Relaxed structures: Cu3Al with Ni on 9 of 18 Cu sites and Bi on 3 of 6 Al sites

The cell and atoms relaxed within their starting symmetry. The learned potential PET-MAD chose the sites of any additives.

The crystal (Al3Bi3Cu9Ni9), relaxed in r2SCAN:
24
Lattice="5.3661 0.0958 -0.1214 2.5742 6.5534 0.3729 0.2025 1.9571 9.1521" pbc="T T T"
Ni 4.743 3.999 0.929
Cu 5.972 6.268 0.93
Cu 1.873 3.939 0.953
Bi 3.332 6.197 1.504
Cu 0.731 2.156 2.43
Bi 3.42 2.168 2.364
Bi 6.011 4.764 3.551
Ni 7.448 6.933 4.023
Cu 3.357 4.643 4.082
Ni 4.571 6.914 4.092
Ni 4.793 2.666 4.829
Cu 2.067 2.608 4.871
Ni 4.78 5.096 5.995
Ni 2.06 5.029 6.085
Cu 6.065 7.286 6.06
Al 3.351 7.18 6.172
Cu 6.152 3.193 6.834
Al 3.483 3.146 6.893
Al 6.128 5.669 7.953
Cu 3.476 5.571 8.082
Ni 4.744 7.754 8.147
Ni 7.469 7.811 8.093
Ni 2.159 3.649 8.937
Cu 4.879 3.701 8.931
